Relaxed structures from a DFT study of RuO4 adsorbed on bare α-Al2O3(0001)

They can include metastable forms and reference structures, such as a clean host or a free molecule. Learned potentials proposed many of the starting structures, and made any amorphous part.

A slab (Al56O88Ru), relaxed in r2SCAN+rVV10 with the first 35 atoms held:
145
Lattice="12.5758 0 0 -6.2879 10.891 0 0 0 24" pbc="T T F"
Al 0.001 0 5
Al 8.085 1.556 5
Al 3.594 3.112 5
Al -0.897 4.668 5
Al 7.187 6.224 5
Al 2.696 7.78 5
Al -1.796 9.335 5
O 11.002 0.59 5.137
O 1.299 1.069 5.137
O 3.871 1.453 5.137
O 6.511 2.146 5.137
O 9.383 2.625 5.137
O -0.621 3.009 5.137
O 2.019 3.702 5.137
O 4.892 4.181 5.137
O 7.464 4.565 5.137
O -2.472 5.258 5.137
O 0.401 5.737 5.137
O 2.972 6.121 5.137
O 5.612 6.814 5.137
O -4.091 7.293 5.137
O -1.519 7.677 5.137
O 1.121 8.369 5.137
O 3.994 8.848 5.137
O 6.565 9.233 5.137
O -3.37 9.925 5.137
O -0.498 10.404 5.137
O 2.074 10.789 5.137
Al 5.391 1.038 6.002
Al 0.899 2.594 6.002
Al 8.984 4.149 6.002
Al 4.492 5.705 6.002
Al 0.001 7.261 6.002
Al -4.49 8.817 6.002
Al 3.594 10.373 6.002
Al 2.697 0.52 6.283
Al 10.782 2.077 6.283
Al 6.287 3.63 6.285
Al 1.797 5.186 6.286
Al -2.693 6.742 6.284
Al 5.391 8.297 6.283
Al 0.896 9.854 6.281
O 4.275 0.064 7.276
O 6.794 0.563 7.276
O 9.597 0.937 7.277
O -0.217 1.617 7.282
O 2.296 2.118 7.278
O 5.102 2.494 7.282
O 7.873 3.18 7.278
O 10.386 3.676 7.282
O 0.611 4.043 7.277
O 3.38 4.729 7.29
O 5.892 5.228 7.287
O 8.694 5.604 7.286
O -1.114 6.286 7.284
O 1.404 6.782 7.28
O 4.204 7.158 7.285
O 6.97 7.839 7.285
O -3.091 8.337 7.277
O -0.286 8.709 7.273
O 2.484 9.399 7.277
O 4.996 9.896 7.283
O -4.781 10.267 7.279
Al 0.004 0.002 8.177
Al 8.085 1.564 8.162
Al 3.588 3.107 8.185
Al -0.893 4.668 8.178
Al 7.185 6.221 8.184
Al 2.692 7.78 8.165
Al -1.794 9.334 8.157
Al 5.387 1.045 8.601
Al 0.9 2.598 8.583
Al 8.986 4.158 8.586
Al 4.49 5.695 8.59
Al -0.002 7.252 8.606
Al -4.492 8.813 8.579
Al 3.601 10.377 8.573
O -0.674 10.291 9.44
O 8.38 0.112 9.455
O 11.172 0.474 9.485
O 1.112 0.975 9.473
O 3.868 1.671 9.457
O 6.698 2.046 9.459
O 9.205 2.539 9.476
O -0.607 3.214 9.48
O 2.187 3.587 9.489
O 4.71 4.082 9.502
O 7.477 4.772 9.491
O -2.298 5.152 9.484
O 0.218 5.624 9.461
O 2.976 6.325 9.483
O 5.78 6.696 9.487
O 8.304 7.206 9.492
O -1.503 7.899 9.482
O 1.299 8.268 9.457
O 3.808 8.759 9.48
O 6.574 9.436 9.48
O -3.201 9.807 9.461
Al 0.895 9.871 10.398
Al 2.703 0.522 10.454
Al 10.786 2.089 10.473
Al 6.28 3.606 10.503
Al 1.781 5.188 10.489
Al -2.672 6.752 10.488
Al 5.388 8.293 10.484
Al 8.084 1.576 10.736
Al 2.67 7.752 10.742
Al -1.78 9.342 10.726
Al 0.008 -0.001 10.758
Al 3.609 3.089 10.779
Al -0.888 4.695 10.761
Al 7.19 6.215 10.766
O 2.31 9.324 11.547
O -2.185 10.874 11.539
O 6.952 0.462 11.551
O 9.596 1.154 11.618
O -0.401 1.522 11.622
O 2.47 1.994 11.628
O 7.693 3.083 11.632
O -2.009 3.572 11.621
O 0.619 4.256 11.637
O 3.191 4.63 11.631
O 6.064 5.106 11.636
O 8.715 5.819 11.634
O -1.274 6.221 11.612
O 1.525 6.696 11.616
O 4.196 7.362 11.623
O 6.788 7.744 11.627
O -2.89 8.246 11.635
O 5.176 9.78 11.63
O -4.759 10.472 11.612
Al 0.898 2.595 11.749
O 5.122 2.631 11.651
Al -4.481 8.812 11.726
O -0.244 8.963 11.666
Al 3.613 10.395 11.739
Al 8.991 4.158 11.755
Al 4.488 5.702 11.758
Al 5.389 0.98 12.05
Al -0.02 7.271 12.097
O 5.518 0.016 13.723
O 1.74 9.874 13.821
O -0.106 7.782 13.9
Ru 0.149 9.507 14.201
O 0.003 9.548 15.875

A slab (Al56O88Ru), relaxed in r2SCAN+rVV10 with the first 35 atoms held:
145
Lattice="12.5758 0 0 -6.2879 10.891 0 0 0 24" pbc="T T F"
Al 0.001 0 5
Al 8.085 1.556 5
Al 3.594 3.112 5
Al -0.897 4.668 5
Al 7.187 6.224 5
Al 2.696 7.78 5
Al -1.796 9.335 5
O 11.002 0.59 5.137
O 1.299 1.069 5.137
O 3.871 1.453 5.137
O 6.511 2.146 5.137
O 9.383 2.625 5.137
O -0.621 3.009 5.137
O 2.019 3.702 5.137
O 4.892 4.181 5.137
O 7.464 4.565 5.137
O -2.472 5.258 5.137
O 0.401 5.737 5.137
O 2.972 6.121 5.137
O 5.612 6.814 5.137
O -4.091 7.293 5.137
O -1.519 7.677 5.137
O 1.121 8.369 5.137
O 3.994 8.848 5.137
O 6.565 9.233 5.137
O -3.37 9.925 5.137
O -0.498 10.404 5.137
O 2.074 10.789 5.137
Al 5.391 1.038 6.002
Al 0.899 2.594 6.002
Al 8.984 4.149 6.002
Al 4.492 5.705 6.002
Al 0.001 7.261 6.002
Al -4.49 8.817 6.002
Al 3.594 10.373 6.002
Al 2.696 0.519 6.276
Al 10.778 2.077 6.285
Al 6.292 3.632 6.285
Al 1.795 5.186 6.285
Al -2.695 6.739 6.285
Al 5.392 8.297 6.285
Al 0.9 9.856 6.285
O 4.284 0.063 7.264
O 6.798 0.562 7.285
O 9.587 0.932 7.29
O -0.225 1.622 7.269
O 2.297 2.122 7.264
O 5.112 2.497 7.268
O 7.872 3.177 7.281
O 10.382 3.673 7.281
O 0.607 4.05 7.285
O 3.382 4.734 7.278
O 5.896 5.235 7.29
O 8.697 5.598 7.281
O -1.108 6.281 7.29
O 1.405 6.782 7.292
O 4.205 7.16 7.292
O 6.97 7.836 7.285
O -3.087 8.329 7.268
O -0.284 8.708 7.279
O 2.477 9.396 7.291
O 4.99 9.896 7.278
O -4.781 10.263 7.264
Al 0.001 0.004 8.146
Al 3.598 3.11 8.146
Al -1.799 9.334 8.146
Al 8.085 1.568 8.192
Al -0.907 4.662 8.192
Al 7.198 6.218 8.192
Al 2.696 7.78 8.192
Al 5.408 1.04 8.595
Al 0.889 2.607 8.595
Al 8.984 4.149 8.588
Al 4.502 5.716 8.591
Al 0.006 7.247 8.591
Al -4.497 8.801 8.595
Al 3.58 10.376 8.591
O 1.103 0.965 9.407
O 3.878 1.676 9.407
O -3.181 9.807 9.407
O 8.359 0.102 9.51
O 11.16 0.485 9.477
O 6.696 2.041 9.471
O 9.195 2.537 9.493
O -0.622 3.223 9.471
O 2.206 3.602 9.454
O 4.722 4.097 9.477
O 7.482 4.773 9.493
O -2.301 5.138 9.493
O 0.225 5.632 9.51
O 2.995 6.325 9.5
O 5.791 6.714 9.51
O 8.302 7.185 9.471
O -1.507 7.866 9.477
O 1.287 8.248 9.5
O 3.806 8.766 9.5
O 6.558 9.444 9.454
O -0.677 10.292 9.454
Al 2.696 0.519 10.331
Al 10.777 2.082 10.484
Al 6.297 3.631 10.484
Al 1.799 5.157 10.507
Al -2.698 6.736 10.484
Al 5.416 8.315 10.507
Al 0.872 9.868 10.507
Al -0.011 0.02 10.711
Al 3.617 3.113 10.711
Al -1.806 9.315 10.711
Al 8.043 1.549 10.79
Al -0.87 4.635 10.79
Al 7.202 6.265 10.79
Al 2.696 7.78 10.775
O 2.467 1.992 11.488
O -4.753 10.476 11.489
O -2.203 10.872 11.488
O 9.588 1.142 11.633
O -0.374 1.532 11.598
O 5.108 2.671 11.598
O 7.677 3.084 11.642
O -2.016 3.55 11.642
O 3.21 4.615 11.627
O 6.077 5.13 11.633
O 8.715 5.814 11.642
O -1.29 6.177 11.633
O 1.581 6.656 11.643
O 4.226 7.376 11.643
O -2.935 8.245 11.597
O -0.302 8.917 11.627
O 2.28 9.307 11.643
O 5.179 9.807 11.627
O 6.884 0.467 11.66
Al 8.984 4.149 11.729
O 0.647 4.173 11.66
Al 4.496 5.709 11.735
Al 0.003 7.256 11.735
O 6.844 7.809 11.66
Al 3.589 10.373 11.734
Al 0.938 2.525 12.05
Al 5.312 1.038 12.05
Al -4.45 8.885 12.05
O 4.287 0.976 13.799
O 1.504 1.666 13.799
O -3.99 9.801 13.8
Ru 2.696 0.517 14.319
O 2.696 0.518 15.996

A slab (Al56O88Ru), relaxed in r2SCAN+rVV10 with the first 35 atoms held:
145
Lattice="12.5758 0 0 -6.2879 10.891 0 0 0 24" pbc="T T F"
Al 0.001 0 5
Al 8.085 1.556 5
Al 3.594 3.112 5
Al -0.897 4.668 5
Al 7.187 6.224 5
Al 2.696 7.78 5
Al -1.796 9.335 5
O 11.002 0.59 5.137
O 1.299 1.069 5.137
O 3.871 1.453 5.137
O 6.511 2.146 5.137
O 9.383 2.625 5.137
O -0.621 3.009 5.137
O 2.019 3.702 5.137
O 4.892 4.181 5.137
O 7.464 4.565 5.137
O -2.472 5.258 5.137
O 0.401 5.737 5.137
O 2.972 6.121 5.137
O 5.612 6.814 5.137
O -4.091 7.293 5.137
O -1.519 7.677 5.137
O 1.121 8.369 5.137
O 3.994 8.848 5.137
O 6.565 9.233 5.137
O -3.37 9.925 5.137
O -0.498 10.404 5.137
O 2.074 10.789 5.137
Al 5.391 1.038 6.002
Al 0.899 2.594 6.002
Al 8.984 4.149 6.002
Al 4.492 5.705 6.002
Al 0.001 7.261 6.002
Al -4.49 8.817 6.002
Al 3.594 10.373 6.002
Al 2.698 0.521 6.281
Al 10.78 2.076 6.286
Al 6.289 3.63 6.283
Al 1.796 5.186 6.284
Al -2.693 6.74 6.283
Al 5.389 8.298 6.283
Al 0.899 9.856 6.285
O 4.278 0.06 7.277
O 6.796 0.559 7.282
O 9.593 0.933 7.289
O -0.217 1.618 7.28
O 2.296 2.118 7.273
O 5.104 2.49 7.276
O 7.873 3.177 7.278
O 10.383 3.675 7.277
O 0.613 4.047 7.284
O 3.376 4.733 7.277
O 5.893 5.232 7.278
O 8.696 5.605 7.281
O -1.111 6.283 7.282
O 1.405 6.785 7.286
O 4.203 7.16 7.285
O 6.971 7.841 7.284
O -3.088 8.336 7.277
O -0.283 8.708 7.277
O 2.481 9.399 7.287
O 4.997 9.896 7.285
O -4.779 10.265 7.277
Al 0.003 0.004 8.164
Al 8.083 1.564 8.185
Al 3.592 3.111 8.158
Al -0.9 4.664 8.178
Al 7.187 6.22 8.176
Al 2.695 7.782 8.183
Al -1.788 9.332 8.161
Al 5.398 1.037 8.601
Al 0.893 2.601 8.605
Al 8.987 4.147 8.583
Al 4.489 5.708 8.579
Al 0.008 7.255 8.586
Al -4.49 8.809 8.572
Al 3.586 10.379 8.59
O 3.86 1.663 9.442
O 8.367 0.105 9.502
O 11.177 0.485 9.482
O 1.123 0.967 9.457
O 6.701 2.039 9.456
O 9.2 2.537 9.488
O -0.627 3.224 9.461
O 2.203 3.576 9.484
O 4.705 4.093 9.46
O 7.475 4.775 9.473
O -2.301 5.144 9.48
O 0.223 5.639 9.483
O 2.988 6.322 9.491
O 5.783 6.704 9.48
O 8.3 7.204 9.486
O -1.504 7.874 9.475
O 1.294 8.255 9.49
O 3.808 8.762 9.487
O 6.581 9.438 9.48
O -3.194 9.802 9.454
O -0.678 10.292 9.459
Al 2.713 0.513 10.397
Al 10.789 2.089 10.488
Al 6.288 3.622 10.453
Al 1.795 5.163 10.488
Al -2.685 6.73 10.473
Al 5.386 8.302 10.484
Al 0.882 9.874 10.502
Al -0.011 0.037 10.741
Al 3.592 3.096 10.727
Al -1.778 9.327 10.735
Al 8.058 1.554 10.778
Al -0.879 4.647 10.76
Al 7.182 6.217 10.757
Al 2.686 7.782 10.765
O 5.121 2.68 11.537
O -4.756 10.454 11.546
O -2.176 10.865 11.549
O 6.904 0.473 11.649
O 9.602 1.146 11.63
O -0.353 1.556 11.614
O 7.679 3.089 11.627
O -2.012 3.561 11.636
O 0.636 4.219 11.611
O 3.198 4.605 11.635
O 6.06 5.11 11.612
O 8.706 5.81 11.622
O -1.291 6.179 11.621
O 1.581 6.66 11.634
O 4.211 7.366 11.627
O 6.78 7.742 11.63
O -2.9 8.228 11.617
O -0.277 8.912 11.632
O 2.29 9.312 11.636
O 5.178 9.801 11.622
O 2.497 1.955 11.674
Al 8.986 4.149 11.749
Al 4.483 5.7 11.726
Al -4.481 8.788 11.732
Al 0.004 7.251 11.756
Al 3.594 10.378 11.757
Al 5.342 1.068 12.049
Al 0.914 2.609 12.098
O 4.443 1.437 13.717
O -4 10.678 13.812
O 1.394 2.429 13.897
Ru 2.768 1.349 14.187
O 2.878 1.458 15.861

A slab (Al56O88Ru), relaxed in r2SCAN+rVV10 with the first 35 atoms held:
145
Lattice="12.5758 0 0 -6.2879 10.891 0 0 0 24" pbc="T T F"
Al 0.001 0 5
Al 8.085 1.556 5
Al 3.594 3.112 5
Al -0.897 4.668 5
Al 7.187 6.224 5
Al 2.696 7.78 5
Al -1.796 9.335 5
O 11.002 0.59 5.137
O 1.299 1.069 5.137
O 3.871 1.453 5.137
O 6.511 2.146 5.137
O 9.383 2.625 5.137
O -0.621 3.009 5.137
O 2.019 3.702 5.137
O 4.892 4.181 5.137
O 7.464 4.565 5.137
O -2.472 5.258 5.137
O 0.401 5.737 5.137
O 2.972 6.121 5.137
O 5.612 6.814 5.137
O -4.091 7.293 5.137
O -1.519 7.677 5.137
O 1.121 8.369 5.137
O 3.994 8.848 5.137
O 6.565 9.233 5.137
O -3.37 9.925 5.137
O -0.498 10.404 5.137
O 2.074 10.789 5.137
Al 5.391 1.038 6.002
Al 0.899 2.594 6.002
Al 8.984 4.149 6.002
Al 4.492 5.705 6.002
Al 0.001 7.261 6.002
Al -4.49 8.817 6.002
Al 3.594 10.373 6.002
Al 2.696 0.521 6.284
Al 10.781 2.072 6.281
Al 6.286 3.631 6.283
Al 1.799 5.187 6.286
Al -2.694 6.744 6.283
Al 5.389 8.299 6.283
Al 0.901 9.853 6.285
O 4.276 0.06 7.286
O 6.786 0.56 7.277
O 9.591 0.934 7.277
O -0.211 1.622 7.273
O 2.301 2.115 7.284
O 5.1 2.489 7.282
O 7.866 3.175 7.277
O 10.382 3.675 7.277
O 0.613 4.048 7.28
O 3.382 4.731 7.277
O 5.896 5.227 7.281
O 8.695 5.602 7.284
O -1.114 6.285 7.285
O 1.402 6.786 7.29
O 4.206 7.153 7.278
O 6.975 7.84 7.279
O -3.086 8.34 7.285
O -0.286 8.712 7.287
O 2.477 9.395 7.282
O 4.995 9.894 7.276
O -4.774 10.269 7.277
Al 0.002 0.003 8.158
Al 8.079 1.552 8.162
Al 3.592 3.116 8.178
Al -0.895 4.665 8.165
Al 7.184 6.226 8.177
Al 2.704 7.778 8.185
Al -1.793 9.335 8.184
Al 5.382 1.035 8.586
Al 0.909 2.595 8.606
Al 8.976 4.153 8.573
Al 4.488 5.704 8.584
Al 0.01 7.265 8.59
Al -4.487 8.818 8.579
Al 3.589 10.367 8.602
O 11.189 0.494 9.442
O 8.355 0.111 9.459
O 1.099 0.973 9.483
O 3.875 1.657 9.483
O 6.674 2.035 9.476
O 9.188 2.534 9.455
O -0.622 3.214 9.457
O 2.208 3.6 9.461
O 4.708 4.09 9.481
O 7.479 4.77 9.485
O -2.302 5.142 9.48
O 0.222 5.638 9.483
O 2.988 6.324 9.489
O 5.788 6.698 9.473
O 8.305 7.2 9.48
O -1.501 7.881 9.488
O 1.298 8.261 9.502
O 3.806 8.737 9.456
O 6.582 9.439 9.461
O -3.204 9.812 9.491
O -0.683 10.312 9.491
Al 10.767 2.063 10.398
Al 2.677 0.533 10.488
Al 6.274 3.629 10.473
Al 1.805 5.172 10.488
Al -2.689 6.744 10.485
Al 5.383 8.304 10.454
Al 0.925 9.86 10.503
Al 12.564 0.011 10.727
Al 8.069 1.546 10.736
Al -0.86 4.66 10.742
Al 3.566 3.107 10.761
Al 7.183 6.231 10.758
Al 2.708 7.805 10.779
Al -1.788 9.343 10.766
O 9.6 1.122 11.549
O -2.042 3.561 11.547
O 5.151 9.785 11.538
O 6.959 0.453 11.632
O 2.438 2.009 11.612
O 5.099 2.698 11.621
O 7.678 3.067 11.617
O 0.627 4.197 11.615
O 3.192 4.631 11.637
O 6.069 5.116 11.622
O 8.706 5.817 11.63
O -1.287 6.176 11.623
O 1.582 6.672 11.631
O 4.226 7.365 11.627
O 6.786 7.758 11.612
O -2.912 8.23 11.627
O -0.266 8.922 11.636
O -4.796 10.488 11.635
O -2.209 10.861 11.634
O -0.452 1.53 11.671
Al 8.955 4.156 11.734
Al 4.491 5.704 11.749
Al -4.491 8.827 11.726
O 2.348 9.344 11.65
Al 5.38 1.04 11.756
Al 0.005 7.259 11.757
Al 3.644 10.4 12.05
Al 0.903 2.572 12.098
O 10.703 0.104 13.72
O 10.348 2.795 13.819
O 0.506 2.247 13.899
Ru 11.46 1.599 14.195
O 11.501 1.448 15.868

A slab (Al56O88Ru), relaxed in r2SCAN+rVV10 with the first 35 atoms held:
145
Lattice="12.5758 0 0 -6.2879 10.891 0 0 0 24" pbc="T T F"
Al 0.001 0 5
Al 8.085 1.556 5
Al 3.594 3.112 5
Al -0.897 4.668 5
Al 7.187 6.224 5
Al 2.696 7.78 5
Al -1.796 9.335 5
O 11.002 0.59 5.137
O 1.299 1.069 5.137
O 3.871 1.453 5.137
O 6.511 2.146 5.137
O 9.383 2.625 5.137
O -0.621 3.009 5.137
O 2.019 3.702 5.137
O 4.892 4.181 5.137
O 7.464 4.565 5.137
O -2.472 5.258 5.137
O 0.401 5.737 5.137
O 2.972 6.121 5.137
O 5.612 6.814 5.137
O -4.091 7.293 5.137
O -1.519 7.677 5.137
O 1.121 8.369 5.137
O 3.994 8.848 5.137
O 6.565 9.233 5.137
O -3.37 9.925 5.137
O -0.498 10.404 5.137
O 2.074 10.789 5.137
Al 5.391 1.038 6.002
Al 0.899 2.594 6.002
Al 8.984 4.149 6.002
Al 4.492 5.705 6.002
Al 0.001 7.261 6.002
Al -4.49 8.817 6.002
Al 3.594 10.373 6.002
Al 2.696 0.519 6.273
Al 10.777 2.078 6.285
Al 6.294 3.632 6.285
Al 1.795 5.187 6.286
Al -2.695 6.738 6.285
Al 5.392 8.296 6.286
Al 0.9 9.856 6.286
O 4.286 0.063 7.261
O 6.799 0.561 7.288
O 9.587 0.931 7.291
O -0.228 1.625 7.263
O 2.296 2.124 7.26
O 5.115 2.499 7.263
O 7.873 3.177 7.281
O 10.382 3.673 7.281
O 0.608 4.051 7.288
O 3.379 4.734 7.28
O 5.894 5.236 7.291
O 8.697 5.598 7.281
O -1.107 6.281 7.291
O 1.405 6.783 7.294
O 4.204 7.16 7.294
O 6.969 7.836 7.288
O -3.088 8.325 7.263
O -0.283 8.711 7.28
O 2.478 9.396 7.294
O 4.992 9.894 7.28
O -4.782 10.261 7.26
Al 0 0.008 8.138
Al 3.601 3.109 8.138
Al -1.802 9.331 8.138
Al 8.088 1.57 8.197
Al -0.911 4.663 8.197
Al 7.198 6.215 8.197
Al 2.696 7.78 8.195
Al 5.413 1.048 8.591
Al 0.879 2.607 8.591
Al 8.984 4.149 8.592
Al 4.502 5.719 8.596
Al 0.008 7.246 8.596
Al -4.493 8.793 8.592
Al 3.578 10.375 8.596
O 1.096 0.962 9.386
O 3.879 1.683 9.386
O -3.176 9.803 9.386
O 8.356 0.101 9.515
O 11.16 0.485 9.475
O 6.699 2.042 9.47
O 9.196 2.536 9.494
O -0.625 3.224 9.47
O 2.202 3.6 9.454
O 4.722 4.096 9.475
O 7.481 4.772 9.494
O -2.301 5.139 9.494
O 0.228 5.63 9.515
O 2.992 6.324 9.506
O 5.792 6.718 9.515
O 8.302 7.181 9.47
O -1.507 7.867 9.475
O 1.287 8.251 9.506
O 3.809 8.764 9.506
O 6.563 9.442 9.454
O -0.677 10.297 9.454
Al 2.696 0.519 10.279
Al 10.778 2.083 10.489
Al 6.297 3.629 10.489
Al 1.795 5.154 10.526
Al -2.7 6.736 10.489
Al 5.42 8.313 10.526
Al 0.872 9.873 10.526
Al -0.017 0.034 10.706
Al 3.632 3.111 10.706
Al -1.815 9.303 10.706
Al 8.037 1.547 10.796
Al -0.865 4.63 10.796
Al 7.204 6.271 10.796
Al 2.696 7.78 10.779
O 4.093 0.002 11.436
O 2.445 1.988 11.436
O -4.739 10.459 11.436
O 9.586 1.14 11.635
O -0.371 1.535 11.598
O 5.109 2.667 11.598
O 7.677 3.085 11.645
O -2.017 3.55 11.645
O 3.211 4.609 11.629
O 6.076 5.132 11.635
O 8.716 5.813 11.645
O -1.288 6.176 11.635
O -2.938 8.246 11.598
O -0.308 8.919 11.629
O 5.185 9.812 11.629
O 6.873 0.471 11.668
Al 8.984 4.149 11.741
O 0.649 4.161 11.668
O 1.579 6.658 11.651
O 4.226 7.373 11.651
O 6.853 7.817 11.668
O 2.283 9.308 11.651
Al 4.494 5.706 11.751
Al 0 7.259 11.751
Al 3.593 10.374 11.751
Al 5.302 1.043 12.104
Al 0.939 2.514 12.104
Al -4.441 8.892 12.105
O 4.33 0.943 13.789
O 1.512 1.72 13.788
O -4.04 9.781 13.789
Ru 2.696 0.517 14.285
O 2.696 0.518 15.966
